Relaxed crystal structures

Ni7MoO16 (P-1), relaxed in r2SCAN+U+rVV10:
{"group": "P-1", "cell": {"a": 5.636, "b": 5.642, "c": 8.759, "alpha": 89.53, "beta": 89.38, "gamma": 60.52}, "sites": [["Ni", "1a", 0, 0, 0], ["Ni", "1b", 0, 0, 0.5], ["Ni", "1c", 0, 0.5, 0], ["Ni", "1d", 0.5, 0, 0], ["Ni", "1e", 0.5, 0.5, 0], ["Ni", "1f", 0.5, 0, 0.5], ["Ni", "1g", 0, 0.5, 0.5], ["Mo", "1h", 0.5, 0.5, 0.5], ["O", "2i", 0.1682, 0.1678, 0.8953], ["O", "2i", 0.1685, 0.6675, 0.8944], ["O", "2i", 0.1706, 0.1679, 0.397], ["O", "2i", 0.1798, 0.637, 0.3821], ["O", "2i", 0.3252, 0.8438, 0.6136], ["O", "2i", 0.3311, 0.8324, 0.105], ["O", "2i", 0.3318, 0.3321, 0.105], ["O", "2i", 0.3641, 0.312, 0.6206]]}

Ni7VO16 (P-3m1), relaxed in r2SCAN+U+rVV10:
{"group": "P-3m1", "cell": {"a": 5.581, "c": 8.711}, "sites": [["Ni", "1a", 0, 0, 0], ["Ni", "3e", 0.5, 0, 0], ["Ni", "3f", 0.5, 0, 0.5], ["V", "1b", 0, 0, 0.5], ["O", "2d", "1/3", "2/3", 0.107], ["O", "2d", "1/3", "2/3", 0.6103], ["O", "6i", 0.1666, 0.8334, 0.8925], ["O", "6i", 0.168, 0.832, 0.3899]]}

Ni7CrO16 (P-3m1), relaxed in r2SCAN+U+rVV10:
{"group": "P-3m1", "cell": {"a": 5.57, "c": 8.689}, "sites": [["Ni", "1a", 0, 0, 0], ["Ni", "3e", 0.5, 0, 0], ["Ni", "3f", 0.5, 0, 0.5], ["Cr", "1b", 0, 0, 0.5], ["O", "2d", "1/3", "2/3", 0.1075], ["O", "2d", "1/3", "2/3", 0.6087], ["O", "6i", 0.1666, 0.8334, 0.892], ["O", "6i", 0.1696, 0.8304, 0.3902]]}

Ni7MoO16 (P-1), relaxed in r2SCAN:
{"group": "P-1", "cell": {"a": 5.628, "b": 5.655, "c": 9.216, "alpha": 90.28, "beta": 90.29, "gamma": 119.6}, "sites": [["Ni", "1a", 0, 0, 0], ["Ni", "1b", 0, 0, 0.5], ["Ni", "1c", 0, 0.5, 0], ["Ni", "1d", 0.5, 0, 0], ["Ni", "1e", 0.5, 0.5, 0], ["Ni", "1f", 0.5, 0, 0.5], ["Ni", "1g", 0, 0.5, 0.5], ["Mo", "1h", 0.5, 0.5, 0.5], ["O", "2i", 0.1524, 0.3248, 0.3934], ["O", "2i", 0.1651, 0.3311, 0.9003], ["O", "2i", 0.1651, 0.8313, 0.9006], ["O", "2i", 0.1703, 0.8302, 0.3993], ["O", "2i", 0.3188, 0.6402, 0.6135], ["O", "2i", 0.3305, 0.1577, 0.606], ["O", "2i", 0.3351, 0.1689, 0.0999], ["O", "2i", 0.3351, 0.6686, 0.0999]]}

Ni7RuO16 (P-3m1), relaxed in r2SCAN+U+rVV10:
{"group": "P-3m1", "cell": {"a": 5.625, "c": 8.651}, "sites": [["Ni", "1a", 0, 0, 0], ["Ni", "3e", 0.5, 0, 0], ["Ni", "3f", 0.5, 0, 0.5], ["Ru", "1b", 0, 0, 0.5], ["O", "2d", "1/3", "2/3", 0.1065], ["O", "2d", "1/3", "2/3", 0.6109], ["O", "6i", 0.1665, 0.8335, 0.8927], ["O", "6i", 0.1733, 0.8267, 0.388]]}

Ni7RhO16 (P-3m1), relaxed in r2SCAN+U+rVV10:
{"group": "P-3m1", "cell": {"a": 5.616, "c": 8.622}, "sites": [["Ni", "1a", 0, 0, 0], ["Ni", "3e", 0.5, 0, 0], ["Ni", "3f", 0.5, 0, 0.5], ["Rh", "1b", 0, 0, 0.5], ["O", "2d", "1/3", "2/3", 0.107], ["O", "2d", "1/3", "2/3", 0.6103], ["O", "6i", 0.1665, 0.8335, 0.8921], ["O", "6i", 0.1741, 0.8259, 0.3877]]}

Ni7MnO16 (P-3m1), relaxed in r2SCAN+U+rVV10:
{"group": "P-3m1", "cell": {"a": 5.561, "c": 8.725}, "sites": [["Ni", "1a", 0, 0, 0], ["Ni", "3e", 0.5, 0, 0], ["Ni", "3f", 0.5, 0, 0.5], ["Mn", "1b", 0, 0, 0.5], ["O", "2d", "1/3", "2/3", 0.1074], ["O", "2d", "1/3", "2/3", 0.608], ["O", "6i", 0.1666, 0.8334, 0.8922], ["O", "6i", 0.1691, 0.8309, 0.3904]]}

Ni7TiO16 (P-3m1), relaxed in r2SCAN+U+rVV10:
{"group": "P-3m1", "cell": {"a": 5.594, "c": 8.747}, "sites": [["Ni", "1a", 0, 0, 0], ["Ni", "3e", 0.5, 0, 0], ["Ni", "3f", 0.5, 0, 0.5], ["Ti", "1b", 0, 0, 0.5], ["O", "2d", "1/3", "2/3", 0.106], ["O", "2d", "1/3", "2/3", 0.6075], ["O", "6i", 0.1666, 0.8334, 0.8931], ["O", "6i", 0.1735, 0.8265, 0.3883]]}

Ni7SnO16 (P-3m1), relaxed in r2SCAN+U+rVV10:
{"group": "P-3m1", "cell": {"a": 5.663, "c": 8.681}, "sites": [["Ni", "1a", 0, 0, 0], ["Ni", "3e", 0.5, 0, 0], ["Ni", "3f", 0.5, 0, 0.5], ["Sn", "1b", 0, 0, 0.5], ["O", "2d", "1/3", "2/3", 0.1046], ["O", "2d", "1/3", "2/3", 0.6085], ["O", "6i", 0.1665, 0.8335, 0.8938], ["O", "6i", 0.1802, 0.8198, 0.3855]]}

Ni7GeO16 (P-3m1), relaxed in r2SCAN+U+rVV10:
{"group": "P-3m1", "cell": {"a": 5.564, "c": 8.748}, "sites": [["Ni", "1a", 0, 0, 0], ["Ni", "3e", 0.5, 0, 0], ["Ni", "3f", 0.5, 0, 0.5], ["Ge", "1b", 0, 0, 0.5], ["O", "2d", "1/3", "2/3", 0.1069], ["O", "2d", "1/3", "2/3", 0.6075], ["O", "6i", 0.1666, 0.8334, 0.8925], ["O", "6i", 0.169, 0.831, 0.3905]]}
